Relaxed structures from a DFT study of the 180° domain wall on (10-10) in wurtzite Ga0.500Sc0.500N

They can include metastable forms and reference structures, such as a clean host or a free molecule. Learned potentials proposed many of the starting structures, and made any amorphous part.

The alloy with the wall at one place (54 Ga, 108 N and 54 Sc atoms), relaxed in r2SCAN+rVV10:
216
Lattice="10.1134 0 0 0 10.1741 0 -0.0664 1.6879 26.4762" pbc="T T T"
N 2.761 2.478 0.795
N 2.519 9.13 0.884
N 7.922 9.199 0.91
Ga 4.743 2.4 0.965
N 7.742 5.744 0.983
Sc 4.873 5.898 1.005
Ga 4.645 9.232 1.002
Sc 10.041 9.172 0.954
Ga 9.763 2.533 1.074
Ga 9.788 5.781 1.082
N 2.779 5.96 1.082
N 7.784 2.517 1.182
N 5.11 0.725 1.893
Sc 7.276 0.684 1.942
N 0.204 0.849 1.891
Sc 2.313 0.783 1.88
N 5.255 4.026 1.856
Sc 2.278 4.156 1.915
Ga 7.216 4.149 1.976
N 0.171 4.166 2.021
Ga 2.148 7.521 1.994
Sc 7.42 7.551 2.005
N 5.327 7.713 1.976
N 0.15 7.388 2.095
Ga 4.709 7.605 3.836
N 2.76 7.667 3.847
Sc 9.859 0.679 3.917
N 2.835 4.118 3.892
Sc 4.902 4.132 3.896
Ga 9.685 4.218 3.903
N 7.678 4.284 3.894
N 7.746 0.595 3.996
N 2.627 0.694 3.962
Sc 4.772 0.693 3.965
Ga 9.787 7.444 4.028
N 7.859 7.498 4.064
N 0.033 2.539 4.839
N 5.237 5.982 4.786
Sc 2.184 2.472 4.904
N 0.183 5.78 4.915
Sc 2.3 5.849 4.859
Ga 7.204 5.905 4.907
N 5.329 9.107 4.852
Ga 7.262 9.106 4.942
Ga 2.176 9.212 4.911
N 5.275 2.423 4.998
Sc 7.416 2.458 4.95
N 0.228 9.078 4.967
Ga 9.699 5.843 6.795
Ga 9.722 9.06 6.837
N 2.767 9.303 6.777
Sc 9.97 2.488 6.928
N 2.841 5.721 6.852
Sc 4.905 5.798 6.867
N 7.682 5.793 6.859
N 7.741 9.029 6.861
Sc 4.868 9.198 6.854
N 2.474 2.385 6.993
Sc 4.682 2.417 6.974
N 7.881 2.564 6.957
N 0.218 7.45 7.706
N 5.416 0.729 7.823
Sc 7.482 0.734 7.846
Ga 2.158 4.193 7.827
N 0.214 4.324 7.815
Sc 2.3 7.515 7.777
N 0.051 0.54 7.899
Ga 2.08 0.613 7.856
Ga 7.257 4.131 7.91
Ga 7.219 7.432 7.899
N 5.321 4.113 7.963
N 5.216 7.492 8.002
N 2.72 4.145 9.672
N 7.837 7.342 9.747
N 2.736 10.726 9.698
Sc 4.851 0.635 9.767
Ga 9.716 0.722 9.845
N 7.727 4.145 9.824
Ga 4.682 4.176 9.768
Sc 9.821 4.159 9.816
Sc 9.919 7.466 9.774
N 2.642 7.622 9.829
N 7.724 0.834 9.912
Ga 4.665 7.523 9.853
N 5.176 2.512 10.641
N 0.214 2.338 10.695
Sc 2.295 2.362 10.655
Ga 7.165 2.51 10.739
Ga 7.159 5.781 10.737
Sc 2.372 5.837 10.842
N 5.142 5.836 10.801
N 5.372 9.058 10.766
Ga 2.107 9.232 10.79
Sc 7.429 9.154 10.813
N 0.311 5.805 10.896
N 0.067 9.283 10.861
N 7.801 5.723 12.595
N 2.705 9.161 12.649
Sc 9.768 2.421 12.718
N 2.695 2.47 12.684
Sc 4.817 2.518 12.666
N 7.626 2.476 12.693
Ga 9.755 5.809 12.698
Sc 4.812 9.147 12.739
Ga 4.718 5.889 12.77
Ga 9.721 9.267 12.793
N 2.782 5.936 12.869
N 7.733 9.32 12.885
Ga 7.235 4.175 13.631
N 5.279 4.266 13.624
N 0.093 7.529 13.588
Ga 2.092 7.571 13.608
N 0.127 4.21 13.729
Sc 2.27 10.912 13.738
N 5.206 10.953 13.692
Ga 7.188 11.003 13.709
Sc 2.219 4.167 13.779
N 5.334 7.426 13.763
Sc 7.407 7.432 13.754
N 0.174 10.846 13.775
N 2.582 7.627 15.518
Ga 4.621 7.567 15.549
N 7.705 4.212 15.613
Ga 9.732 4.188 15.628
Ga 9.727 10.988 15.649
N 7.731 11.093 15.608
N 2.847 4.017 15.748
Sc 4.9 4.147 15.657
Sc 9.994 7.484 15.703
Sc 4.845 11.02 15.726
N 7.899 7.371 15.767
N 2.774 11.075 15.768
N 0.147 2.495 16.465
N 5.171 9.145 16.493
Ga 7.321 2.548 16.621
N 0.382 5.689 16.593
Sc 2.516 5.819 16.644
Ga 7.158 5.84 16.631
N 5.024 5.977 16.598
Sc 7.366 9.209 16.574
Ga 2.153 2.49 16.676
Sc 2.283 9.33 16.682
N 0.118 9.368 16.709
N 5.378 2.528 16.805
Sc 0.006 2.44 18.583
N 7.529 2.537 18.611
N 7.252 5.739 18.559
Sc 0.313 5.843 18.646
Sc 5.059 9.212 18.575
N 7.154 9.212 18.581
N 2.18 2.452 18.683
Ga 5.435 2.494 18.709
Sc 5.085 5.756 18.69
Ga 0.308 9.262 18.694
N 2.482 5.815 18.797
N 2.411 9.23 18.81
Sc 7.746 7.521 19.545
N 9.838 7.627 19.526
N 4.834 11.044 19.527
Ga 7.859 4.215 19.579
N 9.799 4.195 19.638
N 9.805 10.82 19.62
Sc 7.714 10.866 19.621
Ga 2.841 11.029 19.601
Ga 2.806 4.029 19.695
N 4.766 3.96 19.75
N 4.825 7.509 19.696
Ga 2.834 7.521 19.767
N 7.335 4.274 21.491
Sc 0.16 4.142 21.632
N 2.26 4.077 21.589
Ga 5.364 4.143 21.587
Sc 0.103 7.543 21.618
N 2.252 7.52 21.634
N 7.235 10.821 21.638
Sc 0.289 10.932 21.608
Sc 5.119 10.946 21.588
N 2.462 10.995 21.571
Sc 5.348 7.504 21.655
N 7.479 7.553 21.656
N 4.7 5.716 22.439
Ga 2.771 5.769 22.481
Ga 2.794 9.229 22.517
Sc 7.642 2.441 22.582
N 9.71 2.425 22.572
Ga 2.898 2.51 22.593
Ga 7.866 5.849 22.581
N 4.712 9.211 22.57
Ga 7.854 9.261 22.617
N 4.916 2.554 22.703
N 9.816 9.249 22.681
N 9.816 5.839 22.754
N 2.253 2.47 24.446
N 2.328 5.712 24.413
N 7.193 5.868 24.389
N 2.272 9.357 24.391
Sc 5.112 5.822 24.463
Ga 0.318 9.245 24.495
N 7.303 9.295 24.497
Ga 5.384 2.41 24.631
Sc 0.139 2.509 24.553
Ga 0.328 5.787 24.59
Sc 5.208 9.3 24.552
N 7.362 2.359 24.655
Ga 2.847 4.076 25.358
Sc 7.891 7.524 25.39
N 9.893 10.833 25.378
Ga 7.917 10.863 25.449
Ga 2.717 10.979 25.377
N 4.919 4.046 25.517
Sc 2.518 7.571 25.482
N 4.664 7.562 25.458
N 4.677 11.048 25.546
Sc 7.631 4.208 25.57
N 9.769 4.29 25.591
N -0.009 7.537 25.554
